Relaxed structures from a DFT study of these cases:
- Al (Fm-3m)
- pseudomorphic Al on Ir(110)

They can include metastable forms and reference structures, such as a clean host or a free molecule. Learned potentials proposed many of the starting structures, and made any amorphous part.

Whole layers (AlIr11), relaxed in r2SCAN+rVV10 with the first 3 atoms held:
12
Lattice="2.7111 0 0 0 3.834 0 0 0 35.6" pbc="T T F"
Ir 0 0 2
Ir 1.355 1.917 3.355
Ir 0 0 4.711
Ir 1.355 1.917 6.076
Ir 0 0 7.392
Ir 1.355 1.917 8.772
Ir 0 0 10.119
Ir 1.355 1.917 11.443
Ir 0 0 12.849
Ir 1.355 1.917 14.163
Ir 0 0 15.643
Al 1.355 1.917 16.687

Whole layers (AlIr11), relaxed in PBEsol with the first 3 atoms held:
12
Lattice="2.7085 0 0 0 3.8304 0 0 0 35.5665" pbc="T T F"
Ir 0 0 1.998
Ir 1.354 1.915 3.352
Ir 0 0 4.707
Ir 1.354 1.915 6.067
Ir 0 0 7.384
Ir 1.354 1.915 8.761
Ir 0 0 10.106
Ir 1.354 1.915 11.432
Ir 0 0 12.833
Ir 1.354 1.915 14.146
Ir 0 0 15.61
Al 1.354 1.915 16.677

Whole layers (AlIr11), relaxed in rev-vdW-DF2 with the first 3 atoms held:
12
Lattice="2.7288 0 0 0 3.8591 0 0 0 35.8332" pbc="T T F"
Ir 0 0 2.013
Ir 1.364 1.93 3.377
Ir 0 0 4.742
Ir 1.364 1.93 6.114
Ir 0 0 7.44
Ir 1.364 1.93 8.828
Ir 0 0 10.182
Ir 1.364 1.93 11.517
Ir 0 0 12.93
Ir 1.364 1.93 14.252
Ir 0 0 15.74
Al 1.364 1.93 16.797

Whole layers (AlIr11), relaxed in RPBE with the first 3 atoms held:
12
Lattice="2.7481 0 0 0 3.8864 0 0 0 36.0866" pbc="T T F"
Ir 0 0 2.027
Ir 1.374 1.943 3.401
Ir 0 0 4.775
Ir 1.374 1.943 6.159
Ir 0 0 7.491
Ir 1.374 1.943 8.89
Ir 0 0 10.254
Ir 1.374 1.943 11.596
Ir 2.747 0 13.021
Ir 1.373 1.943 14.35
Ir 2.747 0 15.861
Al 1.373 1.943 16.909

Whole layers (Al2Ir11), relaxed in PBEsol with the first 3 atoms held:
13
Lattice="2.7085 0 0 0 3.8304 0 0 0 35.5665" pbc="T T F"
Ir 0 0 1.998
Ir 1.354 1.915 3.352
Ir 0 0 4.707
Ir 1.354 1.915 6.066
Ir 0 0 7.384
Ir 1.354 1.915 8.763
Ir 0 0 10.097
Ir 1.355 1.915 11.443
Ir 0.001 0 12.831
Ir 1.355 1.915 14.142
Ir 0.001 0 15.618
Al 1.355 1.915 16.727
Al 0 0 18.301

Whole layers (Al2Ir11), relaxed in rev-vdW-DF2 with the first 3 atoms held:
13
Lattice="2.7288 0 0 0 3.8591 0 0 0 35.8332" pbc="T T F"
Ir 0 0 2.013
Ir 1.364 1.93 3.377
Ir 0 0 4.742
Ir 1.364 1.93 6.114
Ir 0 0 7.44
Ir 1.364 1.93 8.83
Ir 0 0 10.173
Ir 1.364 1.93 11.528
Ir 0 0 12.929
Ir 1.364 1.93 14.248
Ir 0 0 15.752
Al 1.364 1.93 16.842
Al 0 0 18.446

Whole layers (Al2Ir11), relaxed in RPBE with the first 3 atoms held:
13
Lattice="2.7481 0 0 0 3.8864 0 0 0 36.0866" pbc="T T F"
Ir 0 0 2.027
Ir 1.374 1.943 3.401
Ir 0 0 4.775
Ir 1.374 1.943 6.158
Ir 2.748 0 7.491
Ir 1.373 1.943 8.892
Ir 2.748 0 10.243
Ir 1.374 1.943 11.608
Ir 0 0 13.019
Ir 1.374 1.943 14.348
Ir 0 0 15.863
Al 1.374 1.943 16.967
Al 2.747 0 18.571

Whole layers (Al2Ir11), relaxed in r2SCAN+rVV10 with the first 3 atoms held:
13
Lattice="2.7111 0 0 0 3.834 0 0 0 35.6" pbc="T T F"
Ir 0 0 2
Ir 1.355 1.917 3.355
Ir 0 0 4.711
Ir 1.355 1.917 6.074
Ir 2.71 0 7.39
Ir 1.355 1.917 8.771
Ir 2.71 0 10.104
Ir 1.355 1.917 11.45
Ir 2.711 0 12.842
Ir 1.355 1.917 14.154
Ir 0 0 15.638
Al 1.355 1.917 16.738
Al 0 0 18.306

Whole layers (Al2Ir11), relaxed in r2SCAN+rVV10 with the first 3 atoms held:
13
Lattice="2.7111 0 0 0 3.834 0 0 0 35.6" pbc="T T F"
Ir 0 0 2
Ir 1.355 1.917 3.355
Ir 0 0 4.711
Ir 1.355 1.917 6.075
Ir 0 0 7.393
Ir 1.355 1.917 8.771
Ir 0 0 10.112
Ir 1.355 1.917 11.449
Ir 0 0 12.849
Ir 1.355 1.917 14.148
Ir 0 0 15.681
Al 1.355 1.917 16.675
Al 1.355 0 18.454

Whole layers (Al2Ir11), relaxed in r2SCAN+rVV10 with the first 3 atoms held:
13
Lattice="2.7111 0 0 0 3.834 0 0 0 35.6" pbc="T T F"
Ir 0 0 2
Ir 1.355 1.917 3.355
Ir 0 0 4.711
Ir 1.355 1.917 6.076
Ir 0 0 7.394
Ir 1.355 1.917 8.777
Ir 0 0 10.111
Ir 1.355 1.917 11.468
Ir 0 0 12.832
Ir 1.355 1.917 14.188
Ir 0 0 15.519
Al 0 1.917 16.945
Al 1.355 0 18.152

Whole layers (Al2Ir11), relaxed in r2SCAN+rVV10 with the first 3 atoms held:
13
Lattice="2.7111 0 0 0 3.834 0 0 0 35.6" pbc="T T F"
Ir 0 0 2
Ir 1.355 1.917 3.355
Ir 0 0 4.711
Ir 1.355 1.917 6.077
Ir 0 0 7.39
Ir 1.355 1.917 8.777
Ir 0 0 10.11
Ir 1.355 1.917 11.467
Ir 0 0 12.832
Ir 1.355 1.917 14.193
Ir 0 0 15.499
Al 0 1.917 16.882
Al 0 0 18.674

Whole layers (Al3Ir11), relaxed in PBEsol with the first 3 atoms held:
14
Lattice="2.7085 0 0 0 3.8304 0 0 0 35.5665" pbc="T T F"
Ir 0 0 1.998
Ir 1.354 1.915 3.352
Ir 0 0 4.707
Ir 1.355 1.915 6.065
Ir 0 0 7.384
Ir 1.355 1.915 8.761
Ir 0.001 0 10.095
Ir 1.355 1.915 11.441
Ir 0.001 0 12.833
Ir 1.355 1.915 14.131
Ir 0.001 0 15.652
Al 1.355 1.915 16.697
Al 0.001 0 18.22
Al 1.355 1.915 19.633

Whole layers (Al3Ir11), relaxed in rev-vdW-DF2 with the first 3 atoms held:
14
Lattice="2.7288 0 0 0 3.8591 0 0 0 35.8332" pbc="T T F"
Ir 0 0 2.013
Ir 1.364 1.93 3.377
Ir 0 0 4.742
Ir 1.365 1.93 6.112
Ir 0.001 0 7.439
Ir 1.365 1.93 8.827
Ir 0.001 0 10.17
Ir 1.366 1.93 11.526
Ir 0.001 0 12.93
Ir 1.366 1.93 14.235
Ir 0.002 0 15.786
Al 1.366 1.93 16.813
Al 0.001 0 18.355
Al 1.366 1.93 19.776

Whole layers (Al3Ir11), relaxed in RPBE with the first 3 atoms held:
14
Lattice="2.7481 0 0 0 3.8864 0 0 0 36.0866" pbc="T T F"
Ir 0 0 2.027
Ir 1.374 1.943 3.401
Ir 0 0 4.775
Ir 1.373 1.943 6.157
Ir 2.747 0 7.491
Ir 1.373 1.943 8.89
Ir 2.747 0 10.242
Ir 1.372 1.943 11.607
Ir 2.746 0 13.022
Ir 1.372 1.943 14.335
Ir 2.746 0 15.898
Al 1.371 1.943 16.938
Al 2.745 0 18.488
Al 1.372 1.943 19.913

Whole layers (Al3Ir11), relaxed in r2SCAN+rVV10 with the first 3 atoms held:
14
Lattice="2.7111 0 0 0 3.834 0 0 0 35.6" pbc="T T F"
Ir 0 0 2
Ir 1.355 1.917 3.355
Ir 0 0 4.711
Ir 1.355 1.917 6.077
Ir 0 0 7.395
Ir 1.355 1.917 8.77
Ir 0 0 10.114
Ir 1.355 1.917 11.448
Ir 0 0 12.853
Ir 1.355 1.917 14.141
Ir 0 0 15.812
Al 1.355 1.917 16.62
Al 1.355 0 18.23
Al 1.355 1.917 20.045

Whole layers (Al3Ir11), relaxed in r2SCAN+rVV10 with the first 3 atoms held:
14
Lattice="2.7111 0 0 0 3.834 0 0 0 35.6" pbc="T T F"
Ir 0 0 2
Ir 1.355 1.917 3.355
Ir 0 0 4.711
Ir 1.357 1.917 6.073
Ir 0.002 0 7.39
Ir 1.359 1.917 8.77
Ir 0.004 0 10.104
Ir 1.359 1.917 11.451
Ir 0.004 0 12.846
Ir 1.36 1.917 14.146
Ir 0.004 0 15.675
Al 1.36 1.917 16.712
Al 0.005 0 18.228
Al 1.361 1.917 19.632

Whole layers (Al3Ir11), relaxed in r2SCAN+rVV10 with the first 3 atoms held:
14
Lattice="2.7111 0 0 0 3.834 0 0 0 35.6" pbc="T T F"
Ir 0 0 2
Ir 1.355 1.917 3.355
Ir 0 0 4.711
Ir 1.355 1.917 6.074
Ir 0 0 7.391
Ir 1.355 1.917 8.775
Ir 0 0 10.107
Ir 1.355 1.917 11.464
Ir 0 0 12.847
Ir 1.355 1.917 14.162
Ir 0 0 15.546
Al 0 1.917 16.9
Al 1.355 0 17.873
Al 1.355 1.917 19.64

Whole layers (Al3Ir11), relaxed in r2SCAN+rVV10 with the first 3 atoms held:
14
Lattice="2.7111 0 0 0 3.834 0 0 0 35.6" pbc="T T F"
Ir 0 0 2
Ir 1.355 1.917 3.355
Ir 0 0 4.711
Ir 1.355 1.917 6.074
Ir 0 0 7.39
Ir 1.355 1.917 8.773
Ir 0 0 10.107
Ir 1.355 1.917 11.464
Ir 0 0 12.834
Ir 1.355 1.917 14.173
Ir 0 0 15.518
Al 0 1.917 16.831
Al 0 0 18.456
Al 1.355 1.917 19.689

Whole layers (Al3Ir11), relaxed in r2SCAN+rVV10 with the first 3 atoms held:
14
Lattice="2.7111 0 0 0 3.834 0 0 0 35.6" pbc="T T F"
Ir 0 0 2
Ir 1.355 1.917 3.355
Ir 0 0 4.711
Ir 1.355 1.917 6.075
Ir 0 0 7.389
Ir 1.355 1.917 8.776
Ir 0 0 10.108
Ir 1.355 1.917 11.465
Ir 0 0 12.837
Ir 1.355 1.917 14.183
Ir 0 0 15.517
Al 0 1.917 16.85
Al 0 0 18.482
Al 0 1.917 20.287

Whole layers (AlIr11), relaxed in r2SCAN+rVV10 with the first 3 atoms held:
12
Lattice="2.7111 0 0 0 3.834 0 0 0 35.6" pbc="T T F"
Ir 0 0 2
Ir 1.355 1.917 3.355
Ir 0 0 4.711
Ir 1.355 1.917 6.066
Ir 0 0 7.407
Ir 1.355 1.917 8.748
Ir 0 0 10.113
Ir 1.355 1.917 11.495
Ir 0 0 12.846
Ir 1.355 1.917 14.164
Al 0 0 15.669
Ir 1.355 1.917 16.734

Whole layers (AlIr11), relaxed in PBEsol with the first 3 atoms held:
12
Lattice="2.7085 0 0 0 3.8304 0 0 0 35.5665" pbc="T T F"
Ir 0 0 1.998
Ir 1.354 1.915 3.352
Ir 0 0 4.707
Ir 1.354 1.915 6.057
Ir 0 0 7.397
Ir 1.354 1.915 8.74
Ir 0 0 10.102
Ir 1.354 1.915 11.479
Ir 0 0 12.833
Ir 1.354 1.915 14.144
Al 0 0 15.66
Ir 1.354 1.915 16.711

Whole layers (AlIr11), relaxed in rev-vdW-DF2 with the first 3 atoms held:
12
Lattice="2.7288 0 0 0 3.8591 0 0 0 35.8332" pbc="T T F"
Ir 0 0 2.013
Ir 1.364 1.93 3.377
Ir 0 0 4.742
Ir 1.364 1.93 6.104
Ir 0 0 7.453
Ir 1.364 1.93 8.806
Ir 0 0 10.178
Ir 1.364 1.93 11.567
Ir 0 0 12.931
Ir 1.364 1.93 14.25
Al 0 0 15.779
Ir 1.364 1.93 16.832

Whole layers (AlIr11), relaxed in rev-vdW-DF2 with the first 3 atoms held:
12
Lattice="2.7288 0 0 0 3.8591 0 0 0 35.8332" pbc="T T F"
Ir 0 0 2.013
Ir 1.364 1.93 3.377
Ir 0 0 4.742
Ir 1.365 1.931 6.104
Ir 0 0.004 7.453
Ir 1.365 1.931 8.807
Ir 0.001 3.859 10.177
Ir 1.365 1.94 11.566
Ir 0.001 0.005 12.931
Ir 1.365 1.904 14.245
Al 0.002 0.264 15.808
Ir 1.366 2.275 16.823

Whole layers (AlIr11), relaxed in RPBE with the first 3 atoms held:
12
Lattice="2.7481 0 0 0 3.8864 0 0 0 36.0866" pbc="T T F"
Ir 0 0 2.027
Ir 1.374 1.943 3.401
Ir 0 0 4.775
Ir 1.374 1.943 6.148
Ir 0 0 7.505
Ir 1.374 1.943 8.868
Ir 2.748 0 10.249
Ir 1.373 1.943 11.65
Ir 2.747 0 13.02
Ir 1.373 1.943 14.352
Al 0 0 15.884
Ir 1.374 1.943 16.953

Whole layers (AlIr11), relaxed in r2SCAN+rVV10 with the first 3 atoms held:
12
Lattice="2.7111 0 0 0 3.834 0 0 0 35.6" pbc="T T F"
Ir 0 0 2
Ir 1.355 1.917 3.355
Ir 0 0 4.711
Ir 1.356 1.917 6.066
Ir 0 0.002 7.406
Ir 1.356 1.915 8.749
Ir 0.001 3.83 10.113
Ir 1.356 1.922 11.494
Ir 0.001 3.834 12.847
Ir 1.356 1.89 14.159
Al 0.001 0.195 15.687
Ir 1.356 2.186 16.726
